Relaxed crystal structures

Mn5P2Te2 (P-3m1), relaxed in r2SCAN:
{"group": "P-3m1", "cell": {"a": 4.007, "c": 12.745}, "sites": [["Mn", "1a", 0, 0, 0], ["Mn", "2c", 0, 0, 0.2702], ["Mn", "2d", "1/3", "2/3", 0.4329], ["Te", "2d", "1/3", "2/3", 0.132], ["P", "2d", "1/3", "2/3", 0.6238]]}

La2MnCd2P4 (P63/mmc), relaxed in r2SCAN:
{"group": "P6_3/mmc", "cell": {"a": 4.249, "c": 28.187}, "sites": [["La", "4f", "1/3", "2/3", 0.0629], ["Cd", "4e", 0, 0, 0.1596], ["Mn", "2d", "1/3", "2/3", 0.75], ["P", "2a", 0, 0, 0], ["P", "4f", "1/3", "2/3", 0.6235], ["P", "2b", 0, 0, 0.25]]}

La2MnCd2P4 (P21/m), relaxed in r2SCAN:
{"group": "P2_1/m", "cell": {"a": 7.327, "b": 4.243, "c": 27.958, "beta": 89.93}, "sites": [["La", "2e", 0.0817, 0.75, 0.0642], ["La", "2e", 0.5849, 0.25, 0.0611], ["La", "2e", 0.0837, 0.75, 0.4366], ["La", "2e", 0.5837, 0.25, 0.4363], ["Mn", "2e", 0.7416, 0.75, 0.159], ["Mn", "2e", 0.9051, 0.25, 0.2221], ["Cd", "2e", 0.2622, 0.25, 0.1581], ["Cd", "2e", 0.4137, 0.75, 0.2454], ["Cd", "2e", 0.7574, 0.75, 0.337], ["Cd", "2e", 0.2478, 0.25, 0.3403], ["P", "2e", 0.7562, 0.75, -0.0015], ["P", "2e", 0.7497, 0.75, 0.5], ["P", "2e", 0.4284, 0.75, 0.1228], ["P", "2e", 0.9034, 0.25, 0.1303], ["P", "2e", 0.4198, 0.75, 0.3747], ["P", "2e", 0.9161, 0.25, 0.376], ["P", "2e", 0.7638, 0.75, 0.2443], ["P", "2e", 0.2207, 0.25, 0.2489]]}

KMn2Zn2P3 (R-3m), relaxed in r2SCAN:
{"group": "R-3m", "cell": {"a": 4.06, "c": 33.786}, "sites": [["K", "3b", 0, 0, 0.5], ["Mn", "6c", 0, 0, 0.0793], ["Zn", "6c", 0, 0, 0.3033], ["P", "3a", 0, 0, 0], ["P", "6c", 0, 0, 0.2348]]}

K3Mg2Mn4Zn6P9 (C2/m), relaxed in r2SCAN:
{"group": "C2/m", "cell": {"a": 21.432, "b": 4.112, "c": 11.483, "beta": 102}, "sites": [["K", "2d", 0, 0.5, 0.5], ["K", "4i", 0.1691, 0, 0.5009], ["Mg", "4i", 0.0269, 0, 0.2466], ["Mn", "4i", 0.3587, 0, 0.2375], ["Mn", "4i", 0.695, 0, 0.2371], ["Zn", "4i", 0.8977, 0, 0.0894], ["Zn", "4i", 0.2323, 0, 0.0887], ["Zn", "4i", 0.5667, 0, 0.0906], ["P", "2a", 0, 0, 0], ["P", "4i", 0.3327, 0, 0.0002], ["P", "4i", 0.9179, 0, 0.2959], ["P", "4i", 0.2548, 0, 0.2942], ["P", "4i", 0.5925, 0, 0.2974]]}

K3Mg3Mn2Zn7P9 (Cm), relaxed in r2SCAN:
{"group": "Cm", "cell": {"a": 20.963, "b": 4.04, "c": 11.984, "beta": 101.3}, "sites": [["K", "2a", 0.5, 0, 0.5], ["K", "2a", 0.1643, 0, 0.5019], ["K", "2a", 0.8366, 0, 0.5078], ["Mn", "2a", 0.8986, 0, 0.0986], ["Mn", "2a", 0.5661, 0, 0.0974], ["Mg", "2a", 0.2318, 0, 0.1048], ["Mg", "2a", 0.0996, 0, 0.916], ["Mg", "2a", 0.7698, 0, 0.9167], ["Zn", "2a", 0.4368, 0, 0.9282], ["Zn", "2a", 0.0285, 0, 0.2579], ["Zn", "2a", 0.3635, 0, 0.2685], ["Zn", "2a", 0.6974, 0, 0.2804], ["Zn", "2a", 0.9705, 0, 0.7357], ["Zn", "2a", 0.3026, 0, 0.7329], ["Zn", "2a", 0.6362, 0, 0.7327], ["P", "2a", 0.001, 0, 0.0197], ["P", "2a", 0.3375, 0, 0.0164], ["P", "2a", 0.6664, 0, 0.0086], ["P", "2a", 0.923, 0, 0.3045], ["P", "2a", 0.5884, 0, 0.3025], ["P", "2a", 0.2576, 0, 0.3149], ["P", "2a", 0.0772, 0, 0.7035], ["P", "2a", 0.7444, 0, 0.7038], ["P", "2a", 0.4136, 0, 0.7259]]}

K3Mg3Mn2Zn7SbP8 (Cm), relaxed in r2SCAN:
{"group": "Cm", "cell": {"a": 21.22, "b": 4.073, "c": 12.135, "beta": 101.09}, "sites": [["K", "2a", 0.5, 0, 0.5], ["K", "2a", 0.1651, 0, 0.5006], ["K", "2a", 0.8367, 0, 0.5072], ["Mn", "2a", 0.9108, 0, 0.1068], ["Mn", "2a", 0.5649, 0, 0.0958], ["Mg", "2a", 0.2249, 0, 0.1077], ["Mg", "2a", 0.0998, 0, 0.9123], ["Mg", "2a", 0.7577, 0, 0.9051], ["Zn", "2a", 0.4454, 0, 0.9182], ["Zn", "2a", 0.0308, 0, 0.2693], ["Zn", "2a", 0.3643, 0, 0.2689], ["Zn", "2a", 0.6989, 0, 0.2861], ["Zn", "2a", 0.9702, 0, 0.7296], ["Zn", "2a", 0.3029, 0, 0.7341], ["Zn", "2a", 0.6351, 0, 0.7218], ["P", "2a", 0.0038, 0, 0.013], ["Sb", "2a", 0.3371, 0, 0.0097], ["P", "2a", 0.6632, 0, 0.0085], ["P", "2a", 0.9243, 0, 0.3087], ["P", "2a", 0.5894, 0, 0.3005], ["P", "2a", 0.2582, 0, 0.3151], ["P", "2a", 0.0774, 0, 0.7013], ["P", "2a", 0.7435, 0, 0.6964], ["P", "2a", 0.4137, 0, 0.7191]]}

K3Mg3Mn2Zn7P9 (P3m1), relaxed in r2SCAN:
{"group": "P3m1", "cell": {"a": 4.042, "c": 35.149}, "sites": [["K", "1b", "1/3", "2/3", 0.1651], ["K", "1a", 0, 0, 0.5096], ["K", "1c", "2/3", "1/3", 0.8434], ["Mn", "1c", "2/3", "1/3", 0.0303], ["Mn", "1a", 0, 0, 0.9271], ["Mg", "1a", 0, 0, 0.3048], ["Mg", "1b", "1/3", "2/3", 0.3697], ["Mg", "1c", "2/3", "1/3", 0.6487], ["Zn", "1a", 0, 0, 0.0854], ["Zn", "1b", "1/3", "2/3", 0.9753], ["Zn", "1c", "2/3", "1/3", 0.2415], ["Zn", "1c", "2/3", "1/3", 0.4331], ["Zn", "1b", "1/3", "2/3", 0.5865], ["Zn", "1a", 0, 0, 0.7093], ["Zn", "1b", "1/3", "2/3", 0.7669], ["P", "1a", 0, 0, 0.0031], ["P", "1c", "2/3", "1/3", 0.0983], ["P", "1b", "1/3", "2/3", 0.9091], ["P", "1a", 0, 0, 0.2329], ["P", "1c", "2/3", "1/3", 0.3372], ["P", "1b", "1/3", "2/3", 0.4415], ["P", "1c", "2/3", "1/3", 0.5772], ["P", "1b", "1/3", "2/3", 0.6814], ["P", "1a", 0, 0, 0.7765]]}

K3LiMg2Mn2Zn7P8Te (Cm), relaxed in r2SCAN:
{"group": "Cm", "cell": {"a": 21.201, "b": 4.05, "c": 12.186, "beta": 101.18}, "sites": [["K", "2a", 0.5, 0, 0.5], ["K", "2a", 0.1644, 0, 0.4988], ["K", "2a", 0.8326, 0, 0.5064], ["Mn", "2a", 0.9084, 0, 0.1036], ["Mn", "2a", 0.5648, 0, 0.0933], ["Mg", "2a", 0.2233, 0, 0.101], ["Mg", "2a", 0.0998, 0, 0.9089], ["Li", "2a", 0.7517, 0, 0.8972], ["Zn", "2a", 0.4503, 0, 0.9079], ["Zn", "2a", 0.0291, 0, 0.2677], ["Zn", "2a", 0.3623, 0, 0.2767], ["Zn", "2a", 0.6959, 0, 0.2776], ["Zn", "2a", 0.9687, 0, 0.7227], ["Zn", "2a", 0.2983, 0, 0.7275], ["Zn", "2a", 0.6356, 0, 0.7201], ["P", "2a", 0.0006, 0, 0.0088], ["Te", "2a", 0.3339, 0, -0.0002], ["P", "2a", 0.6615, 0, 0.0076], ["P", "2a", 0.922, 0, 0.3047], ["P", "2a", 0.5871, 0, 0.2976], ["P", "2a", 0.2555, 0, 0.3088], ["P", "2a", 0.0761, 0, 0.6992], ["P", "2a", 0.7419, 0, 0.6935], ["P", "2a", 0.4108, 0, 0.7144]]}

K3LiMgMn2Zn7InP9 (Cm), relaxed in r2SCAN:
{"group": "Cm", "cell": {"a": 20.986, "b": 4.053, "c": 11.951, "beta": 101.51}, "sites": [["K", "2a", 0.5, 0, 0.5], ["K", "2a", 0.161, 0, 0.5017], ["K", "2a", 0.8396, 0, 0.5093], ["Mn", "2a", 0.9021, 0, 0.0993], ["Mn", "2a", 0.5645, 0, 0.0922], ["Mg", "2a", 0.2252, 0, 0.1114], ["Li", "2a", 0.1005, 0, 0.9164], ["In", "2a", 0.7667, 0, 0.9221], ["Zn", "2a", 0.4382, 0, 0.9292], ["Zn", "2a", 0.0282, 0, 0.2542], ["Zn", "2a", 0.3619, 0, 0.2685], ["Zn", "2a", 0.698, 0, 0.2832], ["Zn", "2a", 0.9731, 0, 0.7412], ["Zn", "2a", 0.304, 0, 0.7259], ["Zn", "2a", 0.6309, 0, 0.7346], ["P", "2a", 0.0003, 0, 0.0184], ["P", "2a", 0.3378, 0, 0.0244], ["P", "2a", 0.6662, 0, 0.0141], ["P", "2a", 0.9223, 0, 0.3034], ["P", "2a", 0.5879, 0, 0.2989], ["P", "2a", 0.2582, 0, 0.3226], ["P", "2a", 0.0769, 0, 0.703], ["P", "2a", 0.7436, 0, 0.707], ["P", "2a", 0.4144, 0, 0.7271]]}

K3Mg2Mn4Zn6P9 (Cm), relaxed in r2SCAN:
{"group": "Cm", "cell": {"a": 21.071, "b": 4.041, "c": 11.844, "beta": 101.96}, "sites": [["K", "2a", 0.5, 0, 0.503], ["K", "2a", 0.1649, 0, 0.5118], ["K", "2a", 0.8319, 0, 0.5149], ["Mn", "2a", 0.8916, 0, 0.0929], ["Mn", "2a", 0.5641, 0, 0.097], ["Mn", "2a", 0.3058, 0, 0.7705], ["Mn", "2a", 0.6384, 0, 0.763], ["Mg", "2a", 0.2291, 0, 0.0951], ["Mg", "2a", 0.091, 0, 0.9148], ["Zn", "2a", 0.7657, 0, 0.9145], ["Zn", "2a", 0.4372, 0, 0.9226], ["Zn", "2a", 0.0251, 0, 0.2572], ["Zn", "2a", 0.3602, 0, 0.2757], ["Zn", "2a", 0.6941, 0, 0.2801], ["Zn", "2a", 0.9698, 0, 0.7283], ["P", "2a", -0.0034, 0, 0.0233], ["P", "2a", 0.3313, 0, -0.0011], ["P", "2a", 0.662, 0, -0.0034], ["P", "2a", 0.9188, 0, 0.3014], ["P", "2a", 0.5859, 0, 0.3033], ["P", "2a", 0.2534, 0, 0.3094], ["P", "2a", 0.0766, 0, 0.7027], ["P", "2a", 0.7446, 0, 0.7123], ["P", "2a", 0.4125, 0, 0.7198]]}
